Relaxed surfaces of IrNiP (Pnma)

Miller indices refer to the conventional cell with roughly a = 5.8 Å, b = 3.6 Å, c = 7.0 Å. A slab's termination, or an adsorbate's site, needn't be the most stable one. Unless it was free, the lattice is the bulk crystal's, which may come from another functional.

A (210) slab (20 Ir, 20 Ni and 20 P atoms), relaxed in r2SCAN:
60
Lattice="7.154 0 0 0 9.3009 0 0 0 24.6392" pbc="T T F"
P 0.815 0.791 7.261
P 2.762 5.441 7.261
Ni 2.347 3.116 7.515
Ni 1.23 7.766 7.515
Ir 2.974 0.467 7.706
Ir 0.603 5.117 7.706
Ir 6.674 2.59 7.799
Ir 4.057 7.241 7.799
P 4.414 2.246 8.133
P 6.317 6.896 8.133
Ni 4.497 4.495 8.248
Ni 6.234 9.146 8.248
P 0.726 3.633 9.45
P 2.851 8.284 9.45
Ni 1.074 1.127 9.587
Ni 2.503 5.778 9.587
Ir 4.354 0.811 10.017
Ir 2.866 3.136 10.018
Ir 6.377 5.461 10.017
Ir 0.711 7.786 10.018
Ni 6.219 2.696 10.541
Ni 4.512 7.346 10.541
P 6.452 0.307 10.598
P 4.279 4.957 10.598
P 2.868 1.616 11.748
P 0.709 6.266 11.748
Ni 0.96 3.947 11.803
Ni 2.617 8.598 11.803
Ir 0.712 1.211 12.285
Ir 2.865 5.862 12.285
Ir 4.289 3.439 12.354
Ir 6.442 8.09 12.354
Ni 4.537 0.703 12.836
Ni 6.194 5.353 12.836
P 6.445 3.035 12.891
P 4.286 7.685 12.891
P 2.875 4.344 14.041
P 0.702 8.994 14.041
Ni 2.642 1.955 14.098
Ni 0.935 6.605 14.098
Ir 6.443 1.515 14.622
Ir 0.777 3.84 14.623
Ir 4.288 6.165 14.622
Ir 2.8 8.49 14.623
Ni 4.651 3.523 15.052
Ni 6.08 8.174 15.052
P 4.303 1.017 15.189
P 6.428 5.667 15.189
Ni 0.92 0.155 16.391
Ni 2.657 4.806 16.391
P 0.837 2.405 16.506
P 2.74 7.055 16.506
Ir 3.097 2.06 16.84
Ir 0.48 6.711 16.84
Ir 6.551 4.184 16.933
Ir 4.18 8.834 16.933
Ni 5.924 1.535 17.124
Ni 4.807 6.185 17.124
P 4.392 3.86 17.378
P 6.339 8.51 17.378

A (011) slab (16 Ir, 16 Ni and 16 P atoms), relaxed in r2SCAN:
48
Lattice="6.0418 0 0 0 7.98 0 0 0 26.2737" pbc="T T F"
Ni 2.873 0.658 7.446
Ni 0.148 4.648 7.446
P 1.473 2.247 7.827
P 1.547 6.237 7.827
Ir 5.281 2.165 7.927
Ir 3.782 6.155 7.927
P 4.584 0.102 8.693
P 4.479 4.092 8.693
Ir 0.857 0.116 8.888
Ir 2.164 4.106 8.888
Ni 3.35 1.705 9.735
Ni 5.713 5.695 9.735
Ni 0.278 2.677 10.311
Ni 2.743 6.667 10.311
Ir 5.164 0.184 11.003
Ir 3.899 4.174 11.003
P 1.481 0.296 11.127
P 1.539 4.286 11.127
P 4.547 2.133 11.972
P 4.515 6.123 11.972
Ir 2.197 2.2 12.07
Ir 0.824 6.19 12.07
Ni 5.95 3.673 12.763
Ni 3.112 7.663 12.763
Ni 0.091 1.174 13.511
Ni 2.929 5.164 13.511
Ir 3.845 2.647 14.203
Ir 5.218 6.637 14.203
P 1.494 2.714 14.302
P 1.527 6.704 14.302
P 4.502 0.561 15.147
P 4.56 4.551 15.147
Ir 2.143 0.673 15.271
Ir 0.878 4.663 15.271
Ni 5.764 2.17 15.963
Ni 3.299 6.16 15.963
Ni 2.692 3.142 16.539
Ni 0.329 7.132 16.539
Ir 3.878 0.741 17.386
Ir 5.185 4.731 17.386
P 1.563 0.755 17.581
P 1.458 4.745 17.581
Ir 0.761 2.682 18.347
Ir 2.26 6.672 18.347
P 4.568 2.6 18.447
P 4.494 6.59 18.447
Ni 5.894 0.199 18.827
Ni 3.169 4.189 18.827

A (212) slab (24 Ir, 24 Ni and 24 P atoms), relaxed in r2SCAN with the first 28 atoms held:
72
Lattice="9.3009 0 0 -3.9248 8.5018 0 0 0 26.0888" pbc="T T F"
P -2.278 5.814 11.025
Ni 3.424 3.704 11.133
Ni 4.641 6.038 11.09
P 1.042 3.928 11.198
Ir 6.135 3.7 11.668
Ir -2.722 7.9 11.748
P 3.004 0.934 12.005
Ni -0.01 7.415 11.974
Ni 5.386 1.087 12.182
P 2.372 7.568 12.151
Ir 8.098 0.602 12.408
Ir -0.759 4.801 12.488
P 4.334 4.573 12.958
Ni 1.953 4.797 13.023
Ni 0.735 2.463 13.066
P 7.655 2.688 13.131
Ir 3.447 2.459 13.601
Ir 3.891 6.659 13.681
Ni -2.698 6.174 13.907
P -3.609 8.195 13.938
P -0.316 6.327 14.084
Ni -1.227 8.348 14.114
Ir 1.485 7.862 14.341
Ir 5.853 3.56 14.42
P 1.646 3.332 14.891
Ni 7.348 1.223 14.998
Ni -0.735 3.556 14.956
P 4.966 1.447 15.064
P 7.604 0.231 7.562
P -0.602 3.656 8.003
Ir 2.498 6.858 8.039
Ni 0.202 1.56 8.14
P 2.447 1.784 8.245
Ir 6.939 2.311 8.176
Ir 4.256 3.197 8.585
Ni 1.629 3.814 8.735
Ir 5.094 7.395 8.79
P 3.85 5.349 9.087
P 0.514 7.116 9.069
Ni 6.201 4.948 9.186
Ni -1.803 7.219 9.301
Ir -0.467 5.09 9.7
Ir 3.895 0.699 9.751
Ni 6.662 0.268 9.977
P 5.666 2.23 10.057
P 9.001 0.486 10.294
Ir 1.547 1.852 10.507
Ni -0.973 2.581 10.649
Ir 2.005 5.991 10.559
Ni 3.575 4.662 15.267
Ir 0.738 1.241 15.542
Ir 1.103 5.403 15.598
P 2.967 6.74 15.793
P 6.325 5.11 15.964
Ni 5.268 7.042 16.029
Ir 3.173 2.342 16.439
Ir -1.175 6.667 16.351
Ni 4.471 0.158 16.792
Ni 5.846 2.321 16.885
P 8.11 2.015 16.976
P 2.172 0.205 17.147
Ir 2.98 8.354 17.266
Ni 0.892 3.433 17.356
Ir -1.677 4.202 17.535
Ir 4.801 4.784 17.672
P 0.204 5.545 17.858
Ni 2.42 5.748 18.008
Ir 0.122 0.523 18.112
Ni -2.818 6.582 18.275
P 3.005 3.598 18.39
P 4.375 7.001 18.537
Ni 2.202 1.672 18.749

A (211) slab (20 Ir, 20 Ni and 20 P atoms), relaxed in r2SCAN with the first 24 atoms held:
60
Lattice="7.98 0 0 -3.133 8.7573 0 0 0 24.7454" pbc="T T F"
Ir 0.222 1.357 10.35
Ni 5.152 4.708 10.365
Ni 2.728 0.195 10.507
P 2.146 2.516 10.512
P 6.136 2.531 10.497
Ir 0.635 6.444 11.025
Ir 2.646 4.608 11.534
P 1.135 8.536 12.047
Ni 3.685 2.099 12.052
P -2.855 8.521 12.062
Ir 6.191 0.937 12.209
Ni -1.871 6.343 12.193
Ir 6.636 3.652 12.537
Ni 3.585 7.003 12.552
Ni 1.162 2.489 12.693
P 0.579 4.811 12.699
P 4.569 4.825 12.684
Ir -0.932 8.738 13.212
Ir 1.079 6.902 13.72
P 2.701 2.073 14.233
P 6.691 2.058 14.249
Ni 2.119 4.394 14.239
Ir 4.625 3.232 14.395
Ni 4.542 8.638 14.38
Ir 2.893 8.257 7.725
P 0.498 3.938 7.812
Ni 4.07 6.057 7.845
P 4.669 3.952 7.865
Ir -1.395 5.133 7.999
P 3.867 0.124 8.139
P 0.005 0.431 8.148
Ni 1.67 1.801 8.23
Ni 6.911 2.433 8.214
Ir -1.249 7.86 8.175
Ni 1.037 6.432 8.365
Ir 2.468 4.206 8.815
Ir 4.255 2.161 9.204
P 2.685 6.28 9.823
P -1.304 6.334 9.911
Ir 4.606 7.455 9.962
Ni 2.053 8.505 10.007
Ni -0.022 3.96 10.17
Ni 4.869 0.629 14.576
Ni -0.339 4.841 14.738
Ir 5.088 5.892 14.783
P 3.018 7.012 14.835
P -0.971 7.066 14.923
Ir 0.592 2.428 15.542
Ir 2.379 0.383 15.931
Ni 0.677 6.914 16.38
Ni 5.916 2.156 16.532
Ni 3.177 2.788 16.516
P 4.842 4.158 16.598
P 0.98 4.465 16.606
Ir 2.963 5.486 16.57
Ir 3.109 8.214 16.747
P 0.178 0.637 16.881
P 4.349 0.651 16.934
Ni -2.356 7.29 16.9
Ir -1.179 5.089 17.021
